Relaxed structures from a DFT study of Ta on Hf's site in a stack of monoclinic HfO2(001) between TaC(001) electrodes

They can include metastable forms and reference structures, such as a clean host or a free molecule. Learned potentials proposed many of the starting structures, and made any amorphous part.

A periodic cell (C65Hf59O120Ta66), relaxed in r2SCAN:
310
Lattice="11.465 0 0 0.1213 11.555 0 0.0955 0.932 28.1631" pbc="T T T"
Ta 11.361 0.472 0.035
C 10.885 2.708 0.021
C 3.84 3.547 0.001
C 1.221 5.361 0.003
Ta 3.378 5.717 0.044
Ta 5.172 8.557 0.036
Ta 9.77 9.38 0.02
C 9.162 0.055 0.061
Ta 4.246 1.328 0.074
Ta 8.785 2.329 0.089
Ta 1.607 3.144 0.086
Ta 6.085 3.943 0.085
Ta 7.951 6.647 0.059
Ta 0.862 7.572 0.064
C 4.863 10.697 0.088
Ta 7.117 11.205 0.091
Ta 10.512 4.976 0.203
Ta 5.628 6.239 2.134
C 11.354 0.48 2.225
Ta 2.084 0.91 2.216
C 4.3 1.352 2.222
Ta 6.538 1.814 2.195
Ta 10.902 2.652 2.249
C 1.662 3.135 2.234
Ta 3.887 3.579 2.237
C 6.077 4.026 2.243
C 10.505 4.931 2.249
C 3.463 5.802 2.214
C 7.87 6.706 2.214
C 0.843 7.587 2.228
Ta 3.043 8.025 2.221
C 5.266 8.477 2.208
Ta 7.503 8.916 2.155
C 9.686 9.373 2.216
Ta 0.414 9.83 2.23
C 2.637 10.247 2.204
C 7.063 11.138 2.236
C 8.724 2.259 2.252
Ta 8.242 4.503 2.27
Ta 1.307 5.368 2.263
Ta 10.098 7.198 2.252
Ta 4.841 10.686 2.259
Ta 9.292 11.561 2.253
C 2.094 0.918 4.437
Ta 4.319 1.356 4.434
C 6.509 1.807 4.445
Ta 1.64 3.141 4.442
C 3.875 3.581 4.441
Ta 6.093 4.048 4.441
C 8.299 4.481 4.445
Ta 3.478 5.813 4.433
C 5.667 6.25 4.435
Ta 7.86 6.707 4.446
C 3.049 8.02 4.42
Ta 9.678 9.353 4.449
C 0.431 9.812 4.436
C 4.841 10.69 4.443
Ta 7.051 11.119 4.44
Ta 11.366 0.491 4.454
Ta 8.711 2.261 4.459
C 10.93 2.699 4.491
Ta 10.509 4.924 4.457
C 1.249 5.36 4.465
C 10.09 7.145 4.477
Ta 0.841 7.577 4.477
Ta 5.268 8.464 4.454
C 7.473 8.915 4.46
Ta 2.631 10.237 4.457
C 9.267 11.595 4.453
C 4.301 1.36 6.646
Ta 3.838 3.597 6.645
C 6.078 4.023 6.644
Ta 8.31 4.483 6.623
Ta 3.059 7.969 6.616
Ta 0.366 9.814 6.633
Ta 4.9 10.686 6.626
C 7.062 11.148 6.633
C 11.361 0.477 6.685
Ta 2.124 0.982 6.656
Ta 6.48 1.808 6.688
C 8.721 2.255 6.659
C 1.669 3.142 6.691
C 10.508 4.926 6.696
Ta 1.259 5.32 6.678
C 3.461 5.798 6.678
Ta 5.684 6.247 6.731
C 7.876 6.689 6.658
Ta 10.042 7.157 6.732
C 0.824 7.576 6.673
C 5.265 8.469 6.673
C 9.681 9.372 6.663
C 2.633 10.244 6.654
Ta 9.247 11.572 6.654
Ta 10.948 2.699 6.775
Ta 7.511 8.927 6.781
Ta 2.615 10.18 8.701
Ta 11.421 0.482 8.831
Ta 4.256 1.271 8.817
Ta 8.71 2.278 8.801
Ta 6.029 3.966 8.794
C 8.286 4.445 8.825
Ta 7.86 6.485 8.827
Ta 0.873 7.588 8.816
C 3.036 8.005 8.844
Ta 5.161 8.532 8.808
Ta 9.773 9.505 8.836
Ta 7.071 11.254 8.788
C 2.149 0.92 8.903
C 6.476 1.828 8.921
Ta 1.7 3.168 8.898
C 3.852 3.577 8.854
Ta 10.54 4.908 8.864
Ta 3.43 5.822 8.881
C 0.463 9.815 8.853
C 4.83 10.67 8.897
C 9.304 11.624 8.885
C 1.245 5.364 8.97
C 5.659 6.225 8.991
C 10 7.122 9.022
C 7.522 8.996 9.006
C 10.902 2.691 9.154
O 4.406 1.423 10.935
O 7.818 6.358 10.927
O 0.278 7.727 10.91
O 8.402 2.385 10.97
O 3.707 5.642 11.045
O 5.784 8.44 10.96
Ta 7.6 9.46 10.996
O 9.658 9.765 11.044
O 7.065 11.302 11.031
O 0.959 11.652 10.98
Hf 6.401 1.879 11.131
O 1.729 2.945 11.123
O 6.031 3.954 11.135
Hf 5.793 5.988 11.157
O 10.34 5.014 11.259
Hf 9.782 6.949 11.319
O 3.023 8.693 11.295
Hf 10.19 2.984 11.389
Hf 2.553 1.048 11.639
Hf 10.998 10.867 12.049
Hf 2.68 4.37 12.235
Hf 1.579 7.937 12.299
O 10.324 1.196 12.424
O 8.351 8.237 12.419
Hf 4.563 9.124 12.426
O 3.622 10.922 12.619
O 1.688 6.018 12.775
O 3.266 2.494 13.186
O 5.445 7.189 13.169
O 0.822 9.629 13.193
O 6.392 9.802 13.386
O 1.501 0.646 13.508
O 6.036 1.56 13.512
O 9.226 3.166 13.464
O 11.018 7.321 13.496
O 4.189 4.834 13.648
O 1.079 3.888 13.796
O 8.193 6.101 13.883
O 3.274 8.493 13.924
O 10.193 10.803 13.966
Hf 7.329 7.874 14.131
Hf 9.549 1.281 14.35
Hf 4.937 3.093 14.4
Hf 2.495 10.562 14.377
Hf 0.432 5.743 14.475
Hf 6.282 11.359 14.714
Hf 1.705 2.249 14.767
Hf 8.514 4.452 14.845
Hf 4.153 6.661 14.81
Hf 10.858 9.039 14.824
O 11.193 1.817 15.224
O 6.558 4.023 15.183
O 8.881 8.659 15.196
O 4.315 11.102 15.171
O 2.098 6.365 15.303
O 8.174 11.789 15.492
O 10.471 4.779 15.689
O 3.583 2.5 15.782
O 6.003 7.065 15.755
O 1.313 9.422 15.773
O 8.909 2.592 16.064
O 11.286 7.229 16.126
O 6.609 9.674 16.084
O 2.094 11.891 16.064
O 4.349 5.029 16.24
O 5.799 1.087 16.422
O 1.315 3.318 16.591
O 3.694 7.875 16.553
O 10.503 10.124 16.612
O 8.221 5.475 16.702
Hf 3.844 0.586 17.017
Hf 10.771 2.921 17.018
Hf 1.708 7.547 17.044
Hf 8.493 9.788 16.966
Hf 6.214 5.223 17.09
Hf 7.551 1.611 17.328
Hf 9.946 6.242 17.443
Hf 5.4 8.545 17.395
Hf 0.792 10.83 17.415
Hf 3.046 3.961 17.47
O 11.214 1.084 17.769
O 8.964 8.004 17.807
O 4.466 10.356 17.809
O 6.681 3.406 17.854
O 2.161 5.779 17.911
O 8.571 11.489 18.241
O 3.895 2.226 18.365
O 10.842 4.553 18.373
O 6.271 6.846 18.426
O 1.721 9.159 18.405
O 9.285 2.493 18.648
O 2.483 11.707 18.627
O 7.067 9.405 18.671
O 4.766 4.76 18.829
O 0.155 7.113 18.753
O 6.49 1.256 19.164
O 4.311 8.21 19.224
O 1.972 3.631 19.262
O 8.914 5.933 19.334
O 11.255 10.542 19.263
Hf 10.135 0.767 19.582
Hf 3.372 10.017 19.629
Hf 5.644 3.064 19.691
Hf 1.08 5.444 19.69
Hf 7.943 7.729 19.68
Hf 2.396 1.777 19.99
Hf 9.367 4.101 20.034
Hf 7.107 11.035 20.02
Hf 4.82 6.459 20.12
Hf 0.191 8.739 20.115
O 0.385 1.496 20.382
O 9.654 8.524 20.393
O 5.111 10.714 20.434
O 7.382 3.678 20.547
O 2.83 6.062 20.541
O 4.275 2.085 20.938
O 8.978 11.287 20.888
O 11.24 4.383 20.991
O 6.706 6.676 21.079
O 2.097 9.022 21.062
O 9.593 2.202 21.246
O 2.802 11.486 21.201
O 7.357 9.184 21.288
O 0.577 6.83 21.391
O 5.175 4.482 21.543
O 2.019 2.796 21.842
O 4.417 7.601 21.837
O 6.737 12.189 21.87
O 9.04 4.944 21.977
O 11.263 9.731 21.987
Hf 4.723 11.807 22.2
Hf 11.472 2.48 22.26
Hf 2.471 7.179 22.327
Hf 9.21 9.493 22.278
Hf 7.087 4.751 22.383
Hf 8.312 1.44 22.632
Hf 3.68 3.475 22.625
Hf 10.804 5.718 22.722
Hf 1.558 10.531 22.678
O 9.651 7.471 22.804
Hf 6.154 8.153 22.772
O 0.609 12.288 23.097
O 3.137 5.423 23.15
O 5.304 10.088 23.184
O 4.545 1.864 23.522
O 7.253 3.043 23.494
O 9.164 11.293 23.462
O 0.227 4.038 23.577
O 6.943 6.346 23.712
O 2.429 8.834 23.731
O 3.242 11.417 23.7
O 9.944 2.15 23.859
O 7.85 9.001 23.892
O 1.04 6.659 24.059
O 4.968 7.918 24.421
O 2.782 3.325 24.529
O 9.822 5.39 24.62
O 0.594 10.339 24.601
Hf 8.805 7.125 24.651
Hf 4.065 9.769 24.804
Hf 10.701 11.805 24.819
Hf 2.261 5.231 25.034
Hf 3.246 1.45 25.179
Hf 0.696 8.436 25.164
O 10.311 8.165 25.291
Hf 10.622 3.545 25.426
Hf 6.77 2.711 25.917
Hf 5.673 6.681 25.888
Hf 7.614 10.149 25.885
O 7.239 12.158 25.927
O 11.376 1.652 25.994
O 6.187 4.755 25.991
O 3.593 6.346 25.998
O 4.761 2.13 26.126
O 8.757 3.156 26.122
O 0.924 4.342 26.138
O 7.557 7.739 26.108
O 5.579 9.79 26.084
O 9.622 10.634 26.058
O 3.109 11.169 26.085
C 2.205 1.862 28.014
C 6.635 2.728 28.124
C 5.723 7.13 28.066
C 3.163 8.956 28.077
C 7.588 9.897 28.081
C 0.542 10.752 28.092
C 8.412 5.43 28.158
C 10.184 8.078 28.155
Ta 2.708 11.187 28.153

A periodic cell (C65Hf59O120Ta66), relaxed in r2SCAN:
310
Lattice="11.465 0 0 0.1213 11.555 0 0.0955 0.932 28.1631" pbc="T T T"
Ta 11.337 0.461 0.049
C 10.855 2.704 0.039
C 3.81 3.539 0.016
C 8.285 4.489 0.016
C 1.187 5.353 0.018
Ta 3.345 5.714 0.044
C 10.053 7.144 0.01
Ta 5.14 8.542 0.043
Ta 9.743 9.365 0.026
C 9.124 0.047 0.088
Ta 4.203 1.321 0.079
Ta 8.762 2.319 0.097
Ta 1.569 3.139 0.093
Ta 6.049 3.927 0.089
Ta 7.923 6.646 0.07
Ta 0.827 7.57 0.084
C 4.832 10.686 0.098
Ta 7.084 11.202 0.106
Ta 10.479 4.97 0.221
C 11.313 0.469 2.24
Ta 2.044 0.881 2.234
C 4.261 1.34 2.23
Ta 6.497 1.817 2.21
C 1.623 3.125 2.242
C 3.422 5.793 2.217
Ta 5.585 6.223 2.156
C 7.829 6.695 2.226
C 0.804 7.579 2.248
Ta 3.003 8.034 2.219
C 5.227 8.466 2.213
Ta 7.449 8.899 2.232
C 9.645 9.364 2.239
C 2.598 10.24 2.213
C 7.024 11.129 2.248
C 8.685 2.252 2.267
Ta 10.868 2.65 2.268
Ta 3.848 3.559 2.254
C 6.034 4.018 2.256
Ta 8.195 4.492 2.284
C 10.466 4.924 2.268
Ta 1.27 5.373 2.281
Ta 10.057 7.193 2.264
Ta 0.393 9.819 2.252
Ta 4.794 10.679 2.266
Ta 9.256 11.545 2.275
C 2.047 0.906 4.449
C 3.831 3.57 4.449
C 5.622 6.233 4.44
C 2.998 8.008 4.442
Ta 11.303 0.475 4.471
Ta 4.272 1.339 4.454
C 6.463 1.794 4.455
Ta 8.664 2.252 4.483
C 10.882 2.689 4.502
Ta 1.594 3.132 4.454
Ta 6.05 4.016 4.47
C 8.255 4.467 4.462
Ta 10.456 4.931 4.473
C 1.201 5.351 4.477
Ta 3.434 5.802 4.456
Ta 7.82 6.673 4.465
C 10.044 7.137 4.505
Ta 0.791 7.568 4.494
Ta 5.191 8.453 4.471
C 7.424 8.903 4.483
Ta 9.656 9.342 4.512
C 0.383 9.798 4.455
Ta 2.588 10.222 4.468
C 4.79 10.677 4.476
Ta 6.998 11.148 4.47
C 9.217 11.587 4.473
Ta 3.766 3.583 6.637
Ta 8.282 4.486 6.644
Ta 7.413 8.898 6.64
C 11.307 0.473 6.702
Ta 2.072 0.966 6.657
C 4.254 1.337 6.658
Ta 6.422 1.778 6.684
C 8.667 2.249 6.687
C 1.617 3.127 6.687
C 6.031 4.011 6.676
C 10.452 4.92 6.721
Ta 1.186 5.292 6.682
C 3.404 5.78 6.685
Ta 5.647 6.255 6.717
C 7.824 6.673 6.692
C 0.763 7.569 6.702
Ta 2.983 7.958 6.659
C 5.191 8.435 6.659
C 9.626 9.363 6.735
Ta 0.344 9.83 6.655
C 2.574 10.225 6.676
Ta 4.836 10.624 6.707
C 6.999 11.123 6.685
Ta 9.177 11.562 6.667
Ta 10.92 2.696 6.765
Ta 9.981 7.154 6.772
Ta 4.204 1.368 8.813
Ta 8.688 2.241 8.83
Ta 5.999 3.966 8.836
Ta 5.003 8.325 8.813
Ta 2.518 10.187 8.834
Ta 11.339 0.52 8.868
C 2.119 0.908 8.874
Ta 1.619 3.166 8.902
C 3.815 3.548 8.877
C 8.231 4.455 8.856
Ta 10.476 4.928 8.912
Ta 3.362 5.733 8.88
Ta 7.836 6.476 8.912
Ta 0.764 7.535 8.874
C 2.935 7.942 8.911
Ta 9.794 9.491 8.867
C 0.372 9.836 8.887
Ta 7.017 11.289 8.893
C 9.226 11.603 8.911
C 6.455 1.802 8.951
C 1.179 5.352 8.98
C 5.616 6.198 8.971
C 4.807 10.576 8.96
C 10.85 2.714 9.149
C 9.927 7.201 9.108
O 0.717 0.469 10.88
O 4.389 1.383 10.906
O 7.755 6.469 10.945
O 5.203 8.287 10.928
O 2.688 9.799 10.919
O 8.367 2.359 10.984
O 3.602 5.822 11.042
O 0.319 7.755 11.009
C 6.817 11.167 10.993
O 1.741 3.04 11.067
O 5.946 4.004 11.138
Hf 5.721 6.144 11.247
Hf 4.865 10.236 11.169
O 10.299 5.013 11.29
O 9.85 10.214 11.284
Hf 6.372 1.92 11.366
Hf 10.115 2.989 11.528
Hf 9.799 6.978 11.544
Hf 2.524 1.169 11.668
Hf 2.068 8.092 11.882
Ta 8.094 10.368 12.182
Hf 2.566 4.485 12.263
Hf 11.411 10.996 12.273
O 8.47 8.397 12.409
O 10.526 1.32 12.581
O 1.646 6.205 12.711
O 3.841 11.165 12.671
O 1.018 9.422 13.121
O 3.15 2.561 13.177
O 5.74 6.913 13.197
O 8.073 11.922 13.317
O 1.509 0.493 13.445
O 9.186 3.188 13.447
O 5.864 1.837 13.451
O 10.83 7.284 13.52
O 6.665 9.749 13.52
O 4.09 4.934 13.589
O 3.377 8.44 13.618
O 8.44 6.102 13.712
O 1.079 3.963 13.782
Hf 7.413 7.791 14.092
O 10.421 10.817 14.079
Hf 2.786 10.413 14.267
Hf 9.503 1.276 14.387
Hf 4.906 3.297 14.434
Hf 0.487 5.845 14.421
Hf 4.221 6.813 14.675
Hf 1.708 2.214 14.758
Hf 8.588 4.513 14.834
Hf 10.954 8.987 14.816
Hf 6.496 11.419 14.776
O 6.611 4.162 15.135
O 11.24 1.848 15.225
O 8.935 8.691 15.217
O 4.484 11.068 15.184
O 2.186 6.427 15.255
O 10.531 4.824 15.684
O 6.07 7.169 15.746
O 1.426 9.426 15.728
O 3.597 2.515 15.761
O 8.335 11.768 15.818
O 8.937 2.647 16.048
O 2.206 11.893 15.996
O 11.382 7.249 16.12
O 4.417 5.019 16.168
O 6.686 9.805 16.171
O 5.897 1.174 16.393
O 3.774 7.998 16.435
O 1.368 3.335 16.557
O 8.268 5.569 16.651
O 10.616 10.065 16.66
Hf 3.934 0.612 16.958
Hf 10.834 2.936 16.985
Hf 1.82 7.588 16.985
Hf 8.594 9.824 16.991
Hf 6.266 5.263 17.051
Hf 7.648 1.621 17.394
Hf 3.101 3.988 17.43
Hf 10.019 6.264 17.427
Hf 5.483 8.604 17.367
Hf 0.887 10.849 17.353
O 11.265 1.092 17.755
O 6.75 3.458 17.846
O 9.038 8.008 17.832
O 4.534 10.402 17.824
O 2.232 5.814 17.887
O 3.967 2.264 18.34
O 10.897 4.568 18.367
O 6.319 6.878 18.41
O 1.788 9.186 18.377
O 8.647 11.485 18.38
O 9.341 2.501 18.642
O 2.548 11.745 18.596
O 7.129 9.41 18.702
O 4.806 4.798 18.801
O 0.203 7.13 18.755
O 6.528 1.27 19.173
O 2.019 3.65 19.23
O 4.331 8.223 19.175
O 8.952 5.926 19.318
O 11.347 10.567 19.272
Hf 10.205 0.761 19.581
Hf 3.418 10.046 19.596
Hf 5.682 3.093 19.656
Hf 1.13 5.462 19.66
Hf 8.002 7.732 19.667
Hf 2.453 1.801 19.956
Hf 9.419 4.108 20.02
Hf 7.175 11.044 20.036
Hf 4.861 6.493 20.078
Hf 0.238 8.759 20.089
O 0.451 1.519 20.384
O 9.7 8.546 20.408
O 5.163 10.711 20.443
O 7.429 3.675 20.547
O 2.875 6.082 20.53
O 4.322 2.096 20.928
O 11.288 4.402 20.986
O 9.036 11.32 20.959
O 6.739 6.689 21.072
O 2.133 9.036 21.052
O 9.654 2.219 21.247
O 2.841 11.5 21.186
O 7.407 9.194 21.313
O 0.619 6.838 21.395
O 5.214 4.491 21.528
O 2.067 2.825 21.826
O 4.454 7.631 21.815
O 6.775 12.2 21.88
O 9.079 4.962 21.97
O 11.301 9.743 21.997
Hf 11.529 2.493 22.247
Hf 4.765 11.811 22.177
Hf 2.512 7.189 22.305
Hf 9.253 9.502 22.288
Hf 7.124 4.75 22.362
Hf 8.361 1.436 22.613
Hf 3.728 3.486 22.608
Hf 10.84 5.731 22.706
Hf 1.591 10.541 22.658
O 9.681 7.48 22.822
Hf 6.189 8.151 22.755
O 3.165 5.429 23.15
O 0.653 12.305 23.119
O 5.35 10.097 23.2
O 4.582 1.871 23.521
O 7.284 3.048 23.498
O 9.17 11.299 23.509
O 0.256 4.054 23.582
O 6.968 6.349 23.711
O 2.453 8.845 23.728
O 3.282 11.415 23.684
O 9.98 2.153 23.863
O 7.875 9.007 23.924
O 1.055 6.666 24.062
O 4.977 7.91 24.41
O 2.793 3.316 24.514
O 9.833 5.386 24.63
O 0.602 10.334 24.602
Hf 8.822 7.122 24.657
Hf 4.088 9.768 24.783
Hf 10.719 11.801 24.823
Hf 2.251 5.215 25.014
Hf 3.269 1.445 25.137
Hf 0.714 8.435 25.166
O 10.332 8.154 25.317
Hf 10.614 3.544 25.408
Hf 6.761 2.713 25.896
Hf 5.666 6.68 25.881
Hf 7.61 10.151 25.859
O 7.216 12.146 25.942
O 11.34 1.645 26.033
O 6.166 4.749 25.997
O 3.578 6.334 26.003
O 4.75 2.13 26.143
O 8.742 3.151 26.131
O 0.925 4.32 26.143
O 7.558 7.715 26.125
O 5.582 9.759 26.106
O 9.61 10.635 26.089
O 3.109 11.173 26.076
C 2.172 1.855 28.034
C 6.61 2.715 28.131
C 5.692 7.124 28.075
C 3.132 8.947 28.08
C 7.568 9.894 28.106
C 0.506 10.745 28.115
Ta 2.694 11.177 28.151

A periodic cell (C65Hf59O120Ta66), relaxed in r2SCAN:
310
Lattice="11.465 0 0 0.1213 11.555 0 0.0955 0.932 28.1631" pbc="T T T"
Ta 11.396 0.467 0.041
C 3.877 3.544 0.021
C 8.351 4.493 0.013
C 1.257 5.357 0.021
C 10.122 7.14 -0.002
Ta 5.209 8.562 0.04
Ta 9.797 9.371 0.021
C 9.192 0.057 0.077
Ta 4.276 1.333 0.087
Ta 8.826 2.329 0.102
C 10.918 2.706 0.053
Ta 1.632 3.137 0.099
Ta 6.123 3.937 0.094
Ta 3.413 5.704 0.052
Ta 7.981 6.646 0.064
Ta 0.902 7.572 0.076
C 4.896 10.696 0.101
Ta 7.149 11.211 0.099
Ta 10.546 4.976 0.219
C 11.39 0.476 2.239
Ta 2.121 0.907 2.231
C 4.336 1.35 2.24
Ta 6.567 1.817 2.217
C 1.699 3.131 2.249
C 3.499 5.797 2.225
Ta 5.665 6.226 2.155
C 7.906 6.702 2.222
C 0.88 7.583 2.237
Ta 3.085 8.028 2.235
C 5.302 8.474 2.212
Ta 7.533 8.903 2.17
C 9.722 9.37 2.221
Ta 0.455 9.83 2.24
C 2.674 10.244 2.218
C 8.76 2.256 2.268
Ta 10.949 2.641 2.278
Ta 3.923 3.569 2.253
C 6.114 4.024 2.262
Ta 8.281 4.506 2.286
C 10.543 4.929 2.265
Ta 1.344 5.36 2.276
Ta 10.133 7.202 2.264
Ta 4.875 10.69 2.273
C 7.1 11.136 2.251
Ta 9.331 11.549 2.262
C 3.089 8.016 4.433
C 7.513 8.911 4.449
Ta 11.403 0.485 4.475
C 2.138 0.914 4.462
Ta 4.362 1.346 4.452
C 6.551 1.8 4.473
Ta 8.747 2.254 4.48
C 10.968 2.695 4.503
Ta 1.686 3.143 4.466
C 3.918 3.574 4.465
Ta 6.138 4.03 4.465
C 8.339 4.476 4.469
Ta 10.542 4.92 4.475
C 1.289 5.356 4.48
Ta 3.523 5.809 4.45
C 5.708 6.242 4.453
Ta 7.895 6.7 4.454
C 10.129 7.138 4.486
Ta 0.883 7.567 4.484
Ta 5.301 8.468 4.46
Ta 9.721 9.35 4.459
C 0.473 9.807 4.45
Ta 2.671 10.227 4.477
C 4.881 10.687 4.461
Ta 7.094 11.117 4.464
C 9.306 11.592 4.472
Ta 3.096 7.965 6.628
Ta 4.943 10.682 6.649
C 11.41 0.474 6.705
Ta 2.172 0.974 6.682
C 4.349 1.353 6.691
Ta 6.524 1.822 6.713
C 8.764 2.25 6.693
C 1.718 3.134 6.705
Ta 3.889 3.584 6.679
C 6.121 4.021 6.688
Ta 8.35 4.477 6.651
C 10.553 4.919 6.717
Ta 1.313 5.314 6.694
C 3.506 5.788 6.694
Ta 5.715 6.226 6.74
C 7.919 6.673 6.677
Ta 10.097 7.16 6.73
C 0.869 7.573 6.686
C 5.307 8.457 6.679
C 9.724 9.367 6.666
Ta 0.404 9.82 6.654
C 2.677 10.24 6.679
C 7.106 11.142 6.671
Ta 9.29 11.57 6.682
Ta 10.999 2.685 6.761
Ta 7.559 8.902 6.753
Ta 2.674 10.163 8.738
Ta 8.774 2.255 8.844
C 8.335 4.452 8.849
Ta 0.896 7.578 8.834
C 3.09 7.991 8.844
Ta 5.231 8.528 8.817
Ta 9.808 9.476 8.847
Ta 7.091 11.25 8.813
Ta 11.46 0.483 8.864
C 2.208 0.918 8.92
Ta 4.317 1.282 8.897
Ta 1.729 3.166 8.918
C 3.916 3.565 8.889
Ta 6.09 3.914 8.858
Ta 10.578 4.923 8.884
Ta 3.473 5.821 8.903
Ta 7.925 6.512 8.865
C 7.551 8.949 8.916
C 0.509 9.808 8.865
C 4.876 10.666 8.928
C 9.348 11.618 8.916
C 6.543 1.789 9.031
C 1.289 5.363 8.986
C 5.717 6.213 9.01
C 10.068 7.112 8.99
C 10.945 2.696 9.149
O 8.428 2.432 10.947
O 0.273 7.752 10.905
O 5.801 8.394 10.935
Ta 7.697 9.285 10.891
O 4.497 1.44 10.995
O 3.738 5.659 11.031
O 7.841 6.389 10.964
O 0.984 11.701 10.975
O 1.738 2.977 11.067
O 9.686 9.806 11.05
O 6.097 3.961 11.221
Hf 5.817 6.013 11.223
O 3.009 8.79 11.246
O 10.367 5.098 11.281
Hf 6.478 1.94 11.54
Hf 10.144 3.088 11.546
Hf 9.795 7.046 11.451
Hf 2.592 1.101 11.696
Hf 11.01 10.951 12.075
Hf 2.586 4.436 12.208
Hf 1.594 8.018 12.282
Hf 4.593 9.172 12.386
O 10.431 1.3 12.451
O 8.388 8.303 12.545
O 3.623 10.962 12.592
O 1.646 6.1 12.758
O 7.65 0.792 13.093
O 3.099 2.634 13.201
O 5.424 7.242 13.155
O 0.806 9.663 13.182
O 9.183 3.303 13.405
O 6.323 9.855 13.381
O 1.498 0.655 13.5
O 5.572 1.809 13.538
O 10.946 7.354 13.456
O 4.078 4.971 13.603
O 0.927 3.946 13.723
O 8.095 6.186 13.937
O 3.268 8.538 13.874
O 10.201 10.85 13.983
Hf 9.306 1.249 14.238
Hf 7.274 8.015 14.216
Hf 2.526 10.602 14.385
Hf 4.743 3.312 14.522
Hf 0.37 5.793 14.457
Hf 6.384 11.577 14.531
Hf 1.541 2.287 14.745
Hf 8.446 4.527 14.843
Hf 4.1 6.732 14.789
Hf 10.845 9.093 14.83
O 4.337 11.17 15.111
O 11.073 1.874 15.176
O 6.494 4.109 15.179
O 8.904 8.681 15.228
O 2.053 6.405 15.28
O 10.401 4.837 15.678
O 8.165 11.713 15.67
O 3.422 2.511 15.812
O 5.93 7.044 15.763
O 1.311 9.441 15.763
O 8.786 2.609 15.999
O 6.616 9.563 16.007
O 11.256 7.258 16.113
O 2.065 11.9 16.052
O 4.285 4.972 16.186
O 5.791 1.161 16.353
O 3.654 7.904 16.541
O 1.207 3.387 16.562
O 10.497 10.132 16.633
O 8.171 5.49 16.733
Hf 3.857 0.603 16.945
Hf 10.681 2.92 16.946
Hf 1.671 7.572 17.032
Hf 8.455 9.835 16.952
Hf 6.162 5.235 17.079
Hf 7.523 1.61 17.337
Hf 9.909 6.265 17.434
Hf 5.389 8.561 17.366
Hf 0.778 10.86 17.402
Hf 2.962 3.951 17.456
O 11.178 1.108 17.753
O 6.637 3.418 17.846
O 8.935 8.024 17.814
O 4.453 10.373 17.779
O 2.125 5.796 17.895
O 8.553 11.498 18.313
O 3.873 2.248 18.353
O 10.793 4.568 18.361
O 6.247 6.868 18.425
O 1.693 9.178 18.404
O 9.234 2.507 18.618
O 2.472 11.724 18.611
O 11.591 7.136 18.746
O 7.027 9.436 18.655
O 4.727 4.792 18.809
O 6.437 1.26 19.157
O 4.28 8.226 19.216
O 1.928 3.637 19.253
O 8.892 5.958 19.348
O 11.248 10.574 19.277
Hf 10.113 0.786 19.566
Hf 3.358 10.036 19.599
Hf 5.608 3.083 19.662
Hf 1.048 5.46 19.667
Hf 7.924 7.752 19.659
Hf 2.384 1.781 19.968
Hf 9.345 4.115 20.006
Hf 7.098 11.052 20.017
Hf 4.797 6.481 20.1
Hf 0.173 8.764 20.101
O 0.372 1.514 20.372
O 9.633 8.56 20.39
O 5.094 10.725 20.428
O 7.356 3.69 20.535
O 2.804 6.077 20.53
O 4.256 2.093 20.934
O 8.964 11.322 20.929
O 11.219 4.395 20.98
O 6.684 6.69 21.082
O 2.081 9.036 21.058
O 9.578 2.224 21.231
O 2.785 11.498 21.194
O 7.34 9.199 21.287
O 0.554 6.841 21.384
O 5.153 4.49 21.535
O 2.006 2.807 21.835
O 4.399 7.612 21.839
O 6.719 12.206 21.872
O 9.022 4.953 21.971
O 11.251 9.736 22.002
Hf 11.465 2.489 22.234
Hf 4.708 11.816 22.182
Hf 2.452 7.19 22.308
Hf 9.199 9.509 22.271
Hf 7.07 4.752 22.363
Hf 8.307 1.434 22.614
Hf 3.667 3.483 22.613
Hf 10.788 5.723 22.696
Hf 1.555 10.539 22.667
O 9.638 7.479 22.795
Hf 6.144 8.151 22.755
O 3.12 5.43 23.145
O 0.592 12.293 23.087
O 5.299 10.094 23.18
O 4.542 1.876 23.518
O 7.249 3.048 23.506
O 9.14 11.302 23.494
O 0.225 4.052 23.563
O 6.932 6.347 23.719
O 2.43 8.845 23.732
O 3.239 11.425 23.7
O 9.946 2.16 23.85
O 7.842 9.007 23.899
O 1.037 6.675 24.058
O 4.97 7.921 24.428
O 2.781 3.332 24.539
O 9.817 5.393 24.616
Hf 8.804 7.126 24.634
O 0.6 10.352 24.607
Hf 4.077 9.773 24.794
Hf 10.707 11.82 24.808
Hf 2.258 5.243 25.027
Hf 3.276 1.463 25.168
Hf 0.695 8.447 25.158
O 10.311 8.164 25.291
Hf 10.631 3.555 25.392
Hf 6.797 2.72 25.903
Hf 5.693 6.683 25.881
Hf 7.637 10.157 25.865
O 7.262 12.162 25.942
O 11.373 1.659 26.005
O 6.218 4.759 26.01
O 3.616 6.323 26.009
O 4.787 2.142 26.138
O 8.779 3.16 26.137
O 0.917 4.359 26.14
O 7.579 7.729 26.12
O 5.601 9.787 26.088
O 9.645 10.64 26.074
O 3.144 11.184 26.094
C 2.234 1.862 28.026
C 6.67 2.726 28.136
C 5.753 7.126 28.078
C 3.193 8.954 28.089
C 7.62 9.899 28.082
C 0.574 10.751 28.105
Ta 2.744 11.192 28.154
